Relaxed point defects in BeGeN2 (I-42d)

Each is one defect in a periodic cell, named by the atoms that it adds and removes. Nearby atoms may have rearranged, and its site needn't be the most stable one. Unless it was free, the lattice is the bulk crystal's, which may come from another functional.

One interstitial N atom (Be24Ge24N49, charge +1, atomic moments summing to 1.5 μB), loosely relaxed in r2SCAN:
97
Lattice="-6.2659 -6.2659 -4.2145 6.2659 -6.2659 -4.2145 4.1772 -4.1772 8.4291" pbc="T T T"
N 0.247 -11.489 -7.378
Be -0.238 -10.33 -6.205
N 1.015 -9.522 -5.295
N -1.128 -11.402 -5.217
Be 2.08 -10.475 -4.204
Ge 0.001 -8.359 -4.216
Ge 4.126 -8.404 -4.231
N 1.135 -11.504 -3.169
N -1.116 -9.413 -3.159
N 3.012 -9.432 -3.161
N -2.965 -7.367 -3.174
N 5.236 -7.369 -3.17
N 1.135 -7.319 -3.166
N -4.754 -5.219 -3.155
N -1.118 -5.221 -3.161
N 3.029 -5.221 -3.162
N 3.061 -13.582 -3.147
Be 2.089 -12.538 -2.11
Ge 0.014 -10.454 -2.109
Ge 4.173 -10.444 -2.102
Be -2.038 -8.398 -2.105
Be 2.077 -8.365 -2.102
Be 6.249 -8.365 -2.128
Ge 0.013 -6.269 -2.104
Ge 4.142 -6.281 -2.107
Be -2.037 -4.18 -2.095
Be 2.081 -4.168 -2.102
Ge -3.946 -6.41 -1.965
N 1.025 -13.475 -1.065
N 3.134 -11.588 -1.058
N 1.047 -9.318 -1.053
N 5.223 -9.306 -1.064
N 3.115 -7.409 -1.052
N 7.309 -7.388 -1.068
N 1.045 -5.126 -1.052
N -1.031 -3.226 -1.051
N -3.125 -9.302 -1.047
N -1.019 -7.409 -1.043
N -3.051 -5.143 -0.99
N 3.109 -3.2 -1.044
Be 4.16 -12.526 0.018
Ge 2.091 -10.452 -0.007
Ge -2.073 -10.433 0
Ge 6.256 -10.446 -0.008
Be 0.021 -8.36 0.006
Be 4.188 -8.356 -0.02
Be 8.358 -8.375 0.023
Ge 2.09 -6.255 0
Ge 6.254 -6.254 -0.009
Be 0.013 -4.168 0.008
Be 4.14 -4.169 0.036
Ge 2.071 -2.075 0.014
Ge -2.016 -6.284 0.061
N 5.128 -11.497 1.042
N 3.26 -9.416 1.017
N 7.381 -9.397 1.04
N 5.131 -7.307 1.038
N 3.147 -13.52 1.059
N 0.926 -11.46 1.05
N -0.948 -9.389 1.06
N 0.972 -7.308 1.056
N -0.917 -5.213 1.09
N 3.21 -5.213 1.067
N 0.954 -3.123 1.064
Ge 2.165 -8.346 2.049
Ge 2.038 -12.485 2.123
Ge 6.247 -12.546 2.092
Be 4.188 -10.451 2.099
Be -0.004 -10.417 2.097
Be 8.314 -10.448 2.072
Ge -2.091 -8.378 2.121
Ge 6.253 -8.351 2.099
Be 4.185 -6.253 2.103
Be 0.027 -6.247 2.108
Ge 2.088 -4.167 2.117
N 1.128 -9.486 3.101
N 9.313 -9.485 3.108
N -1.073 -11.365 3.188
N 3.145 -11.395 3.157
N 7.285 -11.421 3.15
N 5.223 -9.491 3.155
N -1.043 -7.238 3.182
N 3.153 -7.213 3.153
N 1.056 -5.309 3.171
N 5.224 -5.305 3.157
Be 10.205 -10.558 4.097
Ge 0.238 -8.216 4.075
Be 2.14 -10.443 4.206
Be 6.258 -10.45 4.206
Ge 4.19 -8.351 4.208
Ge 8.314 -8.338 4.21
Be 6.253 -6.257 4.208
Be 2.14 -6.219 4.217
N 1.215 -7.254 5.284
N 5.312 -7.302 5.271
N 3.062 -5.203 5.268
Ge 4.18 -6.26 6.323

One interstitial N atom (Be24Ge24N49, charge +3), loosely relaxed in r2SCAN:
97
Lattice="-6.2659 -6.2659 -4.2145 6.2659 -6.2659 -4.2145 4.1772 -4.1772 8.4291" pbc="T T T"
N 0.185 -11.488 -7.372
Be -0.279 -10.191 -6.055
N -1.072 -11.421 -5.253
N 1.007 -9.488 -5.261
Be 2.066 -10.462 -4.188
Ge 4.126 -8.418 -4.237
Ge -0.003 -8.313 -4.175
N 3.06 -13.581 -3.151
N 1.138 -11.495 -3.161
N -1.123 -9.404 -3.159
N 3.022 -9.426 -3.155
N 5.275 -7.353 -3.185
N -3.005 -7.335 -3.202
N -4.929 -5.223 -3.157
N -1.128 -5.22 -3.162
N 3.042 -5.222 -3.162
N 1.151 -7.299 -3.15
Be 2.095 -12.534 -2.101
Ge 0.01 -10.449 -2.1
Ge 4.173 -10.442 -2.089
Be -2.026 -8.407 -2.084
Be 2.082 -8.36 -2.097
Be 6.257 -8.387 -2.125
Ge 0.017 -6.253 -2.103
Ge 4.14 -6.291 -2.117
Be -2.042 -4.196 -2.1
Be 2.086 -4.178 -2.106
Ge -3.912 -6.504 -1.886
N 1.041 -13.479 -1.063
N 3.134 -11.589 -1.051
N 1.047 -9.309 -1.055
N 5.233 -9.306 -1.063
N -1.031 -7.395 -1.05
N 3.132 -7.409 -1.051
N 7.295 -7.412 -1.054
N -1.036 -3.239 -1.055
N -3.121 -9.299 -1.047
N -3.088 -5.14 -1.012
N 1.051 -5.121 -1.05
N 3.124 -3.206 -1.048
Be 4.164 -12.503 0.017
Ge -2.068 -10.444 -0.007
Ge 2.091 -10.444 -0.013
Ge 6.265 -10.443 -0.007
Be 0.022 -8.358 -0.004
Be 4.198 -8.357 -0.018
Ge 2.1 -6.253 -0.009
Ge 6.265 -6.265 0.022
Be 0.018 -4.173 0.003
Be 4.134 -4.147 0.048
Ge 2.059 -2.098 -0.003
Ge -2.011 -6.276 0.071
N 0.934 -11.466 1.044
N 5.13 -11.489 1.041
N 3.261 -9.421 1.019
N 5.135 -7.314 1.047
N 3.183 -13.538 1.077
N -0.947 -9.394 1.054
N 7.398 -9.407 1.054
N 0.969 -7.302 1.051
N -0.923 -5.197 1.082
N 3.227 -5.217 1.057
N 0.958 -3.132 1.064
Ge 2.171 -8.345 2.026
Ge 2.038 -12.467 2.131
Ge 6.23 -12.521 2.108
Be 8.309 -10.478 2.064
Be -0.014 -10.427 2.083
Be 4.191 -10.441 2.1
Ge -2.08 -8.369 2.102
Ge 6.264 -8.357 2.106
Be 4.19 -6.259 2.104
Be 0.041 -6.22 2.077
Ge 2.102 -4.173 2.112
N 1.094 -9.481 3.119
N 9.368 -9.472 3.147
N -1.079 -11.398 3.153
N 3.141 -11.382 3.164
N 7.298 -11.418 3.154
N 5.23 -9.497 3.153
N -1.057 -7.212 3.168
N 3.141 -7.224 3.157
N 1.062 -5.313 3.166
N 5.226 -5.313 3.156
Ge 0.27 -8.122 3.997
Be 2.135 -10.424 4.207
Be 6.263 -10.442 4.211
Ge 4.193 -8.366 4.204
Ge 8.313 -8.332 4.219
Be 6.26 -6.263 4.202
Be 2.153 -6.212 4.194
Be 2.107 -2.135 4.263
N 1.172 -7.285 5.312
N 5.327 -7.322 5.255
N 3.058 -5.214 5.267
Ge 4.176 -6.308 6.283
Be 3.901 -4.432 8.167

One interstitial N atom (Be24Ge24N49, charge -1), loosely relaxed in r2SCAN:
97
Lattice="-6.2659 -6.2659 -4.2145 6.2659 -6.2659 -4.2145 4.1772 -4.1772 8.4291" pbc="T T T"
N 1.099 -10.992 -6.803
Be -0.119 -10.293 -6.128
N -1.118 -11.384 -5.218
N 1.028 -9.39 -5.133
Be 2.084 -14.61 -4.222
Ge -0.003 -12.513 -4.233
Be 2.089 -10.441 -4.193
Ge 4.144 -8.379 -4.227
Ge -4.195 -8.294 -4.21
Ge -0.021 -8.281 -4.148
N -5.17 -5.726 -3.739
N 3.05 -13.584 -3.151
N 1.132 -11.492 -3.159
N 5.265 -7.333 -3.181
N -1.125 -5.223 -3.161
N 3.034 -5.22 -3.162
N -1.14 -9.386 -3.136
N 3.036 -9.408 -3.138
N -2.995 -7.312 -3.14
N 1.139 -7.263 -3.115
Be 2.091 -12.541 -2.113
Ge 0.004 -10.439 -2.11
Ge 4.186 -10.447 -2.102
Be -2.085 -8.347 -2.096
Be 2.09 -8.345 -2.092
Be 6.264 -8.337 -2.121
Ge 4.173 -6.259 -2.116
Ge -4.166 -6.22 -2.102
Ge -0.002 -6.236 -2.073
Be -2.085 -4.187 -2.097
Be 2.089 -4.168 -2.103
N 1.043 -13.491 -1.062
N 3.138 -11.591 -1.06
N 1.05 -9.31 -1.051
N 5.228 -9.309 -1.056
N 7.303 -7.38 -1.071
N -1.049 -3.241 -1.05
N -3.136 -9.301 -1.045
N -1.026 -7.4 -1.034
N 3.135 -7.391 -1.048
N -3.065 -5.137 -0.998
N 1.051 -5.106 -1.031
N 3.115 -3.199 -1.036
Be 4.176 -12.557 0.012
Ge 2.101 -10.45 -0.011
Ge 6.255 -10.462 -0.002
Be 0.008 -8.354 0.007
Be 4.189 -8.353 -0.012
Ge -2.059 -6.272 0.034
Ge 2.094 -6.253 0.009
Be 0.008 -4.16 0.017
Be 4.142 -4.157 0.028
N 0.95 -11.481 1.03
N 5.129 -11.517 1.048
N 3.254 -9.406 1.022
N 7.386 -9.403 1.031
N 5.135 -7.303 1.045
N 3.178 -13.558 1.074
N -0.955 -9.395 1.053
N 0.967 -7.311 1.053
N -0.924 -5.224 1.086
N 3.211 -5.207 1.074
N 0.952 -3.104 1.058
Ge 6.251 -12.592 2.099
Ge 2.057 -12.509 2.119
Be 4.186 -10.465 2.09
Be 8.317 -10.461 2.076
Be 0 -10.448 2.084
Ge -2.094 -8.377 2.128
Ge 2.123 -8.36 2.08
Ge 6.268 -8.355 2.091
Be 0.007 -6.279 2.127
Be 4.183 -6.258 2.105
Ge 2.076 -4.155 2.114
N 7.291 -11.421 3.142
N 1.111 -9.49 3.111
N 5.228 -9.509 3.133
N 9.321 -9.504 3.11
N 3.153 -7.223 3.141
N 3.131 -11.382 3.158
N -1.049 -7.244 3.179
N 1.046 -5.313 3.158
N 5.223 -5.306 3.159
Be 2.094 -10.437 4.206
Be 6.266 -10.449 4.206
Ge 0.009 -8.405 4.213
Ge 4.176 -8.386 4.183
Ge 8.348 -8.36 4.218
Be 2.094 -6.271 4.202
Be 6.265 -6.272 4.198
Ge 4.176 -4.175 4.217
N 5.315 -7.354 5.221
N 1.185 -7.308 5.247
N 3.036 -5.234 5.243
Ge 4.153 -6.34 6.257
N 5.204 -5.231 7.237
Be 4.056 -4.328 8.237

One interstitial N atom (Be24Ge24N49, charge -3), loosely relaxed in r2SCAN:
97
Lattice="-6.2659 -6.2659 -4.2145 6.2659 -6.2659 -4.2145 4.1772 -4.1772 8.4291" pbc="T T T"
N 0.972 -11.48 -7.367
Be -0.007 -10.455 -6.329
N 1.013 -9.506 -5.295
N -1.051 -11.378 -5.242
Be -2.071 -10.447 -4.21
Be 2.036 -10.449 -4.203
Ge 0.015 -8.356 -4.216
Ge 4.199 -8.425 -4.15
Ge -4.096 -8.338 -4.239
N 2.992 -13.604 -3.176
N 1.103 -11.526 -3.161
N -1.125 -9.398 -3.163
N 2.769 -9.405 -3.16
N 5.272 -9.4 -3.157
N -2.998 -7.271 -3.169
N 1.106 -7.277 -3.166
N 5.271 -7.036 -3.22
N -1.127 -5.233 -3.203
N 2.993 -5.187 -3.168
Ge 4.196 -10.378 -2.17
Be 6.13 -8.45 -2.219
Be -2.092 -4.171 -2.184
Be 2.087 -12.532 -2.112
Ge 0.018 -10.442 -2.112
Be 2.041 -8.356 -2.118
Be -2.068 -8.345 -2.117
Ge -4.187 -6.288 -2.102
Ge -0.009 -6.239 -2.096
Ge 4.148 -6.219 -2.108
Be 2.079 -4.158 -2.115
N -1.097 -3.213 -1.313
N 1.046 -13.491 -1.06
N 3.128 -11.582 -1.06
N -1.04 -7.419 -1.082
N 7.3 -7.418 -1.052
N -3.138 -5.141 -1.067
N 1.048 -5.119 -1.057
N 3.179 -3.223 -1.093
N -3.087 -9.291 -1.03
N 1.017 -9.306 -1.02
N 3.125 -7.39 -1.046
N 5.155 -9.325 -0.788
Be 4.166 -16.65 -0.008
Be 0.017 -12.531 -0.009
Be 4.18 -12.531 -0.012
Ge 6.253 -10.462 0.038
Ge -2.058 -10.417 0.012
Ge 2.108 -10.44 -0.014
Be 8.336 -8.374 0.002
Be 0.005 -8.345 0.009
Ge -2.112 -6.308 -0.01
Ge 6.245 -6.293 -0.013
Ge 2.084 -6.249 0.003
Be 4.165 -8.361 0.076
Be -0.135 -4.076 0.114
N 3.228 -13.595 1.029
N 0.965 -11.481 1.048
N 1.235 -3.129 1.048
N 5.128 -11.535 1.083
N -0.936 -9.376 1.073
N 3.199 -9.412 1.098
N 7.421 -9.42 1.076
N 0.982 -7.327 1.061
N 5.126 -7.297 1.095
N -0.992 -5.495 1.108
N 3.266 -5.255 1.064
Ge 2.114 -12.536 2.075
Ge 6.282 -12.548 2.129
Be 4.184 -10.457 2.106
Be 8.361 -10.451 2.117
Be 0.008 -10.44 2.113
Ge 2.091 -8.355 2.127
Ge 6.274 -8.366 2.097
Ge -2.097 -8.32 2.093
Be -0.008 -6.319 2.114
Be 4.195 -6.267 2.118
Ge 2.164 -4.185 2.129
N 9.404 -9.462 3.127
N -1.026 -11.396 3.153
N 3.138 -11.409 3.152
N 7.31 -11.405 3.17
N 1.046 -9.491 3.171
N 5.22 -9.489 3.151
N -1.046 -7.244 3.184
N 3.14 -7.215 3.173
N 1.056 -5.303 3.162
N 5.235 -5.299 3.169
Be 2.108 -10.438 4.209
Be 6.266 -10.45 4.209
Ge -0.005 -8.362 4.222
Ge 8.346 -8.373 4.205
Ge 4.196 -8.345 4.22
Be 2.091 -6.247 4.216
N 1.119 -7.301 5.232
N 5.343 -7.287 5.24
N 3.058 -5.181 5.242
Ge 4.176 -6.253 6.29

One interstitial N atom (Be24Ge24N49, charge +2, atomic moments summing to 0.8 μB), loosely relaxed in r2SCAN:
97
Lattice="-6.2659 -6.2659 -4.2145 6.2659 -6.2659 -4.2145 4.1772 -4.1772 8.4291" pbc="T T T"
N 0.223 -11.488 -7.376
Be -0.27 -10.236 -6.086
N 1.011 -9.501 -5.27
N -1.1 -11.405 -5.224
Be 2.076 -10.467 -4.191
Ge 4.126 -8.411 -4.237
Ge -0.001 -8.329 -4.188
N 3.058 -13.581 -3.152
N 1.138 -11.498 -3.162
N -1.12 -9.406 -3.155
N 3.02 -9.426 -3.157
N 5.263 -7.355 -3.185
N -2.988 -7.347 -3.19
N 1.145 -7.305 -3.155
N -4.845 -5.223 -3.159
N -1.125 -5.221 -3.162
N 3.04 -5.221 -3.161
Be 2.093 -12.537 -2.105
Ge 0.014 -10.451 -2.103
Ge 4.174 -10.445 -2.095
Be -2.037 -8.397 -2.096
Be 2.084 -8.359 -2.099
Be 6.257 -8.374 -2.126
Ge 0.015 -6.256 -2.103
Ge 4.149 -6.28 -2.112
Be -2.042 -4.188 -2.098
Be 2.085 -4.173 -2.105
Ge -3.944 -6.443 -1.932
N 1.039 -13.48 -1.061
N 3.137 -11.592 -1.053
N 1.048 -9.31 -1.054
N 5.228 -9.305 -1.066
N 3.131 -7.407 -1.053
N 7.299 -7.399 -1.059
N -1.033 -3.234 -1.053
N -3.124 -9.3 -1.048
N -1.027 -7.398 -1.049
N -3.07 -5.137 -1
N 1.05 -5.122 -1.05
N 3.116 -3.201 -1.045
Be 4.166 -12.518 0.017
Ge -2.073 -10.438 -0.003
Ge 2.094 -10.447 -0.015
Ge 6.261 -10.443 -0.01
Be 0.02 -8.355 -0.001
Be 4.194 -8.357 -0.019
Ge 2.098 -6.254 -0.005
Ge 6.261 -6.261 0.012
Be 0.016 -4.172 0.007
Be 4.137 -4.16 0.045
Ge 2.063 -2.087 0.007
Ge -2.017 -6.277 0.066
N 0.933 -11.463 1.045
N 5.13 -11.493 1.04
N 3.26 -9.418 1.017
N 7.391 -9.405 1.046
N 5.133 -7.311 1.046
N 3.174 -13.536 1.077
N -0.946 -9.391 1.054
N 0.971 -7.305 1.052
N -0.919 -5.205 1.085
N 3.219 -5.214 1.065
N 0.956 -3.128 1.066
Ge 2.166 -8.346 2.037
Ge 2.039 -12.476 2.127
Ge 6.238 -12.532 2.1
Be 8.312 -10.463 2.066
Be -0.008 -10.422 2.084
Be 4.191 -10.445 2.097
Ge -2.088 -8.374 2.106
Ge 6.264 -8.354 2.101
Be 4.187 -6.257 2.106
Be 0.03 -6.237 2.094
Ge 2.093 -4.172 2.118
N 1.111 -9.487 3.106
N 9.339 -9.487 3.12
N -1.076 -11.386 3.163
N 3.144 -11.388 3.16
N 7.29 -11.419 3.152
N 5.228 -9.494 3.152
N -1.054 -7.228 3.172
N 3.147 -7.221 3.157
N 1.057 -5.315 3.169
N 5.225 -5.309 3.157
Ge 0.238 -8.184 4.042
Be 2.136 -10.433 4.205
Be 6.261 -10.443 4.21
Ge 4.192 -8.362 4.207
Ge 8.322 -8.339 4.216
Be 6.261 -6.261 4.204
Be 2.141 -6.222 4.208
Be 2.096 -2.12 4.246
N 1.188 -7.274 5.299
N 5.322 -7.314 5.261
N 3.059 -5.212 5.265
Ge 4.176 -6.29 6.298
Be 3.908 -4.387 8.197

One interstitial N atom (Be24Ge24N49, charge -2, atomic moments summing to 0.8 μB), loosely relaxed in r2SCAN:
97
Lattice="-6.2659 -6.2659 -4.2145 6.2659 -6.2659 -4.2145 4.1772 -4.1772 8.4291" pbc="T T T"
N 0.955 -11.498 -7.374
Be -0.013 -10.462 -6.33
N -1.052 -11.41 -5.265
N 1.004 -9.508 -5.289
Be -2.068 -10.456 -4.222
Be 2.023 -10.453 -4.203
Ge 4.152 -8.466 -4.216
Ge 0.005 -8.353 -4.215
Ge -4.077 -8.336 -4.245
Be 2.086 -6.28 -4.223
N 3.015 -13.583 -3.168
N 1.101 -11.525 -3.162
N -1.13 -9.399 -3.162
N 2.784 -9.402 -3.159
N 5.276 -9.407 -3.162
N -2.995 -7.268 -3.166
N 1.101 -7.277 -3.162
N 5.277 -7.175 -3.218
N -1.13 -5.23 -3.205
N 3.019 -5.215 -3.17
Be 6.221 -8.487 -2.164
Be -2.099 -4.175 -2.198
Be 2.085 -12.526 -2.106
Ge 0.009 -10.444 -2.111
Ge 4.147 -10.337 -2.103
Be -2.067 -8.336 -2.106
Be 2.025 -8.35 -2.116
Ge -4.185 -6.286 -2.105
Ge 4.154 -6.271 -2.115
Ge -0.011 -6.231 -2.097
Be 2.094 -4.168 -2.121
N -1.092 -3.218 -1.317
N 1.053 -13.494 -1.056
N -1.045 -7.388 -1.058
N 7.308 -7.427 -1.054
N -3.146 -5.128 -1.068
N 1.051 -5.107 -1.057
N 3.184 -3.229 -1.095
N 3.113 -11.569 -1.045
N -3.081 -9.29 -1.028
N 1.008 -9.3 -1.023
N 3.117 -7.403 -1.041
N 5.164 -9.312 -0.791
Be 0.019 -12.534 -0.009
Be 4.172 -12.525 -0.013
Ge 6.262 -10.459 0.046
Ge -2.054 -10.42 0.012
Ge 2.083 -10.431 0.002
Be -0.004 -8.335 0.013
Ge -2.11 -6.262 0.002
Ge 6.248 -6.3 -0.012
Ge 2.083 -6.247 0.002
Be 4.16 -8.354 0.09
Be -0.042 -4.041 0.054
N 3.232 -13.594 1.029
N 1.241 -3.129 1.048
N 0.957 -11.486 1.056
N 5.121 -11.524 1.075
N -0.937 -9.378 1.077
N 3.187 -9.401 1.1
N 7.428 -9.413 1.077
N 0.962 -7.303 1.064
N 5.129 -7.3 1.097
N -0.99 -5.362 1.109
N 3.27 -5.257 1.059
Ge 6.257 -12.553 2.117
Ge 2.117 -12.536 2.075
Be 8.363 -10.456 2.115
Be 0.006 -10.441 2.115
Be 4.176 -10.45 2.108
Ge 6.279 -8.364 2.102
Ge -2.099 -8.331 2.1
Ge 2.074 -8.342 2.128
Be -0.007 -6.271 2.12
Be 4.196 -6.27 2.12
Ge 2.182 -4.189 2.132
N 5.224 -9.491 3.15
N 9.407 -9.481 3.143
N -1.025 -11.409 3.154
N 3.134 -11.404 3.151
N 7.298 -11.413 3.154
N 1.037 -9.487 3.169
N -1.052 -7.227 3.169
N 3.137 -7.213 3.173
N 1.057 -5.293 3.163
N 5.234 -5.305 3.171
Be 2.106 -10.432 4.205
Ge -0.024 -8.364 4.215
Ge 8.352 -8.373 4.209
Ge 4.194 -8.349 4.212
Be 2.088 -6.251 4.214
Be 2.087 -2.1 4.22
N 1.103 -7.304 5.228
N 5.347 -7.3 5.236
N 3.059 -5.186 5.242
Ge 4.187 -6.254 6.276
Be 4.173 -4.171 8.416

One interstitial Be atom (Be25Ge24N48, charge +2), loosely relaxed in r2SCAN:
97
Lattice="-6.2659 -6.2659 -4.2145 6.2659 -6.2659 -4.2145 4.1772 -4.1772 8.4291" pbc="T T T"
N 0.954 -11.493 -7.374
Be -0.005 -10.449 -6.321
N -1.038 -11.421 -5.277
N 1.032 -9.499 -5.267
Be 2.054 -10.468 -4.209
Ge -3.987 -8.372 -4.217
Ge -0.009 -8.363 -4.21
Ge 3.981 -8.348 -4.215
N 3.038 -13.582 -3.156
N 1.124 -11.497 -3.154
N -1.142 -9.409 -3.16
N 5.284 -7.365 -3.185
N 1.126 -7.316 -3.159
N 3.046 -5.244 -3.168
N 2.989 -9.428 -3.135
N -2.999 -7.287 -3.134
N -1.132 -5.204 -3.14
Be 2.081 -12.537 -2.104
Ge 4.165 -10.454 -2.096
Ge -0.006 -10.45 -2.103
Be -2.066 -8.358 -2.087
Be 2.051 -8.363 -2.082
Ge -4.179 -6.262 -2.097
Ge -0.007 -6.281 -2.106
Ge 4.162 -6.267 -2.091
Be -2.113 -4.197 -2.112
Be 2.089 -4.198 -2.113
Be 6.261 -8.357 -1.944
N 1.039 -13.492 -1.054
N 3.121 -11.582 -1.052
N -3.144 -9.3 -1.061
N 3.129 -7.413 -1.057
N 1.043 -5.143 -1.053
N 3.181 -3.255 -1.087
N 1.026 -9.316 -1.041
N 5.212 -9.32 -1.038
N -1.044 -7.407 -1.04
N 7.31 -7.394 -1.036
N -3.132 -5.128 -1.046
N -0.991 -3.117 -0.95
Be 4.161 -16.607 0.001
Be 4.17 -12.538 -0.015
Ge 6.258 -10.452 0.017
Ge -2.089 -10.43 -0.016
Ge 2.077 -10.447 0.003
Be -0.002 -8.362 0.011
Be 4.161 -8.362 0.017
Be 8.352 -8.358 0.016
Ge -2.096 -6.279 0.007
Ge 2.084 -6.285 0.006
Ge 6.255 -6.27 0.024
Be 0.004 -4.29 -0.002
Be 4.199 -4.201 -0.002
Be -0.004 -2.095 0.123
N 3.233 -13.59 1.039
N 5.107 -11.492 1.04
N 3.207 -5.215 1.047
N 0.977 -3.086 1.029
N 0.94 -11.497 1.065
N -0.965 -9.419 1.075
N 3.21 -9.406 1.056
N 7.393 -9.4 1.057
N 0.946 -7.317 1.058
N 5.115 -7.316 1.058
N -0.962 -5.223 1.056
Ge 2.121 -12.53 2.076
Ge 6.218 -12.542 2.083
Be 0.015 -10.433 2.103
Be 4.166 -10.444 2.104
Be 8.342 -10.435 2.101
Ge -2.092 -8.35 2.11
Ge 2.079 -8.364 2.106
Ge 6.256 -8.356 2.109
Be -0.005 -6.276 2.109
Be 4.167 -6.271 2.112
Ge 2.093 -4.19 2.124
N 7.253 -11.381 3.13
N 3.13 -11.401 3.165
N 1.033 -9.503 3.17
N 5.209 -9.494 3.154
N 9.392 -9.492 3.16
N -1.042 -7.224 3.162
N 3.116 -7.224 3.163
N 1.03 -5.306 3.153
N 5.211 -5.317 3.164
Be 2.106 -10.426 4.218
Be 6.228 -10.433 4.21
Ge 0.002 -8.353 4.215
Ge 4.166 -8.369 4.194
Ge 8.344 -8.354 4.212
Be 2.073 -6.271 4.201
Be 6.27 -6.271 4.201
N 3.028 -5.21 5.249
N 1.134 -7.309 5.281
N 5.317 -7.333 5.251
Ge 4.173 -6.271 6.21
N 5.16 -5.249 7.479

One interstitial Ge atom (Be24Ge25N48, charge +4), loosely relaxed in r2SCAN:
97
Lattice="-6.2659 -6.2659 -4.2145 6.2659 -6.2659 -4.2145 4.1772 -4.1772 8.4291" pbc="T T T"
N 0.961 -11.459 -7.372
Be -0.019 -10.437 -6.317
N 1.037 -9.483 -5.256
N -1.029 -11.371 -5.233
Be 1.818 -10.456 -4.178
Be -2.082 -10.437 -4.201
Ge -4.151 -8.36 -4.238
Ge -0.028 -8.339 -4.207
Ge 4.208 -7.984 -4.196
N -1.134 -9.406 -3.163
N 3.168 -9.411 -3.241
N -3.031 -7.317 -3.174
N 1.137 -7.311 -3.156
N -1.095 -5.232 -3.205
N 3.034 -5.224 -3.152
N 2.984 -13.675 -3.087
N 1.114 -11.499 -3.136
N 5.362 -7.219 -3.071
Be -2.079 -4.171 -2.533
Ge -4.256 -6.353 -2.192
Be 2.055 -12.549 -2.075
Ge -0.025 -10.444 -2.085
Be -2.089 -8.399 -2.15
Be 6.278 -8.36 -2.078
Ge 0.015 -6.26 -2.11
Be 2.104 -4.17 -2.111
Be 2.017 -8.275 -2.032
Ge 4.162 -6.196 -2.038
Ge 4.166 -10.45 -1.887
N -3.133 -9.295 -1.054
N 1.068 -9.323 -1.062
N -0.992 -7.477 -1.098
N 3.133 -7.403 -1.051
N 3.138 -3.236 -1.057
N 1.037 -13.495 -1.046
N 3.094 -11.606 -1.009
N 5.249 -9.298 -1.013
N 7.307 -7.407 -1.035
N -3.156 -5.317 -1.044
N 1.053 -5.135 -1.044
N -1.013 -3.039 -1.042
Ge -2.091 -4.174 -0.201
Be 4.2 -16.666 0.018
Be 4.167 -12.562 0.033
Be 0.012 -12.531 -0.006
Ge 6.284 -10.467 0.032
Ge -2.082 -10.426 -0.014
Ge 2.058 -10.446 0.048
Be 0.042 -8.393 0.011
Be 8.313 -8.406 0.005
Be 4.171 -8.342 0.041
Ge -2.118 -6.636 0.017
Ge 2.105 -6.275 0.028
Ge 6.242 -6.28 0.017
Be 0.262 -4.153 0.022
N -1.088 -5.21 0.971
N 3.222 -13.591 1.059
N 0.939 -11.499 1.072
N 5.124 -11.502 1.055
N -0.95 -9.401 1.058
N 3.221 -9.401 1.056
N 7.394 -9.403 1.052
N 0.949 -7.312 1.058
N 5.124 -7.314 1.067
N 3.231 -5.22 1.059
N 0.98 -3.12 1.07
Ge 2.091 -12.543 2.105
Ge 6.242 -12.528 2.11
Be 0.018 -10.439 2.113
Be 4.171 -10.444 2.109
Be 8.35 -10.403 2.074
Ge 2.101 -8.358 2.112
Ge 6.266 -8.356 2.107
Be 4.18 -6.262 2.113
Ge 2.115 -4.18 2.118
Ge -2.089 -8.425 2.159
Be 0.068 -6.348 2.167
N 7.258 -11.323 3.12
N -1.061 -7.215 3.146
N 1.03 -5.308 3.138
N -1.042 -11.384 3.18
N 3.13 -11.401 3.153
N 1.048 -9.486 3.162
N 5.221 -9.49 3.15
N 9.384 -9.524 3.196
N 3.128 -7.211 3.162
N 5.218 -5.313 3.172
Be 2.089 -10.461 4.174
Be 6.227 -10.399 4.22
Ge -0.017 -8.356 4.179
Ge 8.342 -8.355 4.226
Ge 4.211 -8.334 4.169
Be 2.099 -6.244 4.179
N 1.105 -7.287 5.231
N 5.32 -7.318 5.268
N 3.032 -5.201 5.252
Ge 4.26 -6.168 6.228
